Relaxed structures: Fm-3m CaTe(100) on Fd-3m Si(100)

4 cells of CaTe(100) on 5 of Si(100), with [01-1] along [01-3]; the film is strained by −4.5% and −4.5% in the plane and +1.5% along its normal. The learned potential PET-MAD placed the film on the substrate, for up to three pairs of terminations. DFT then relaxed up to 6 Å on each side of the interface, with the rest of the substrate held and the rest of the film rigid, and the same atoms of each slab alone.

The interface (24 Ca, 10 H, 85 Si and 24 Te atoms), relaxed in r2SCAN+rVV10:
143
Lattice="3.8403 7.6806 0 -7.6806 3.8403 0 0 0 56" pbc="T T F"
H -1.918 1.659 7.024
H -5.758 5.5 7.024
H -1.918 5.5 7.024
H 1.923 5.5 7.024
H -1.918 9.34 7.024
H -5.766 3.691 8.174
H -1.926 3.691 8.174
H -5.766 7.531 8.174
H -1.926 7.531 8.174
H 1.915 7.531 8.174
Si -1.92 2.223 8.398
Si -5.761 6.063 8.398
Si -1.92 6.063 8.398
Si 1.92 6.063 8.398
Si -1.92 9.904 8.398
Si -0.001 1.895 9.689
Si -3.842 5.736 9.689
Si -0.001 5.736 9.689
Si -3.842 9.576 9.689
Si -0.001 9.576 9.689
Si -3.84 3.818 11.046
Si 0 3.818 11.046
Si -3.84 7.658 11.046
Si 0 7.658 11.046
Si -3.84 11.498 11.046
Si -5.761 3.842 12.402
Si -1.921 3.842 12.402
Si 1.92 3.842 12.402
Si -1.921 7.683 12.402
Si 1.92 7.683 12.402
Si -1.92 1.92 13.756
Si -5.76 5.76 13.756
Si -1.92 5.76 13.756
Si 1.92 5.76 13.756
Si -1.92 9.601 13.756
Si -3.84 1.92 15.114
Si 0 1.92 15.114
Si -3.84 5.76 15.114
Si 0 5.76 15.114
Si -3.84 9.601 15.114
Si 0 0 16.472
Si -3.84 3.84 16.472
Si 0 3.84 16.472
Si -3.84 7.681 16.472
Si 0 7.681 16.472
Si -5.76 3.84 17.83
Si -1.92 3.84 17.83
Si 1.92 3.84 17.83
Si -1.92 7.681 17.83
Si 1.92 7.681 17.83
Si -1.92 1.92 19.187
Si -5.76 5.76 19.187
Si -1.92 5.76 19.187
Si 1.92 5.76 19.187
Si -1.92 9.601 19.187
Si -3.84 1.92 20.545
Si 0 1.92 20.545
Si -3.84 5.76 20.545
Si 0 5.76 20.545
Si -3.84 9.601 20.545
Si 0 0 21.903
Si -3.84 3.84 21.903
Si 0 3.84 21.903
Si -3.84 7.681 21.903
Si 0 7.681 21.903
Si -5.76 3.84 23.261
Si -1.92 3.84 23.261
Si 1.92 3.84 23.261
Si -1.92 7.681 23.261
Si 1.92 7.681 23.261
Si -1.92 1.92 24.618
Si -5.76 5.76 24.618
Si -1.92 5.76 24.618
Si 1.92 5.76 24.618
Si -1.92 9.601 24.618
Si -0.008 1.852 25.938
Si -3.849 1.97 25.989
Si -3.828 5.753 26.027
Si -0.002 5.817 25.97
Si -3.83 9.52 25.978
Si 0.006 3.821 27.184
Si -3.863 11.435 27.29
Si -3.836 3.854 27.432
Si -3.82 7.645 27.446
Si 0.013 7.758 27.368
Si 1.828 3.872 28.634
Si -5.841 3.788 28.711
Si -1.814 3.752 28.692
Si 1.952 7.683 28.7
Si -1.887 7.771 28.854
Si -0.948 5.707 29.621
Si -6.491 5.774 29.791
Si 1.378 5.76 29.936
Si -1.272 1.884 30.003
Si -1.434 9.714 30.163
Te -5.192 5.954 32.145
Te -3.213 9.887 32.351
Ca -2.233 7.004 32.558
Ca -4.082 3.046 32.675
Ca -0.439 1.258 32.769
Te -1.308 4.178 32.821
Ca 1.568 5.062 32.767
Te 0.598 7.891 32.961
Te -0.337 1.198 35.947
Te -4.191 3.14 35.933
Ca -1.304 4.101 35.941
Te -2.318 6.969 35.883
Ca -3.203 9.845 35.884
Te 1.61 5.021 35.961
Ca -5.158 5.987 36.013
Ca 0.594 7.912 35.992
Ca -0.342 1.183 39.163
Ca -4.182 3.103 39.163
Te -1.302 4.063 39.163
Ca 1.578 5.023 39.163
Te -5.142 5.983 39.163
Ca -2.262 6.943 39.163
Te 0.618 7.903 39.163
Te -3.222 9.824 39.163
Te -0.342 1.183 42.389
Te -4.182 3.103 42.389
Ca -1.302 4.063 42.389
Te 1.578 5.023 42.389
Ca -5.142 5.983 42.389
Te -2.262 6.943 42.389
Ca 0.618 7.903 42.389
Ca -3.222 9.824 42.389
Ca -0.342 1.182 45.65
Ca -4.182 3.102 45.65
Te -1.302 4.064 45.574
Ca 1.578 5.022 45.65
Te -5.142 5.984 45.574
Ca -2.262 6.943 45.65
Te 0.618 7.905 45.574
Te -3.222 9.825 45.574
Ca -1.307 4.064 48.694
Ca -5.147 5.984 48.694
Ca 0.614 7.904 48.694
Ca -3.227 9.824 48.694
Te -0.347 1.184 48.904
Te -4.188 3.104 48.904
Te 1.573 5.025 48.904
Te -2.267 6.945 48.904

The strained slab of Fm-3m CaTe(100) alone (24 Ca and 24 Te atoms), relaxed in r2SCAN+rVV10:
48
Lattice="3.8403 7.6806 0 -7.6806 3.8403 0 0 0 30.24" pbc="T T F"
Te -1.261 3.965 6.992
Te -5.101 5.885 6.992
Te 0.66 7.805 6.992
Te -3.181 9.725 6.992
Ca -0.3 1.083 7.201
Ca -4.141 3.004 7.201
Ca 1.62 4.924 7.201
Ca -2.22 6.844 7.201
Ca -1.261 3.963 10.248
Ca -5.102 5.883 10.248
Ca 0.659 7.803 10.248
Ca -3.182 9.723 10.248
Te -0.302 1.084 10.322
Te -4.142 3.004 10.322
Te 1.618 4.924 10.322
Te -2.222 6.844 10.322
Ca -0.301 1.082 13.507
Ca -4.142 3.003 13.507
Te -1.262 3.963 13.507
Ca 1.619 4.923 13.507
Te -5.102 5.883 13.507
Ca -2.222 6.843 13.507
Te 0.659 7.803 13.507
Te -3.182 9.723 13.507
Te -0.301 1.082 16.734
Te -4.142 3.003 16.734
Ca -1.262 3.963 16.734
Te 1.619 4.923 16.734
Ca -5.102 5.883 16.734
Te -2.222 6.843 16.734
Ca 0.659 7.803 16.734
Ca -3.182 9.723 16.734
Te -1.261 3.964 19.918
Te -5.102 5.884 19.918
Te 0.659 7.804 19.918
Te -3.182 9.724 19.918
Ca -0.301 1.082 19.994
Ca -4.142 3.002 19.994
Ca 1.619 4.922 19.994
Ca -2.222 6.842 19.994
Ca -1.266 3.963 23.039
Ca -5.106 5.883 23.039
Ca 0.654 7.803 23.039
Ca -3.186 9.723 23.039
Te -0.307 1.084 23.248
Te -4.147 3.004 23.248
Te 1.613 4.924 23.248
Te -2.227 6.844 23.248
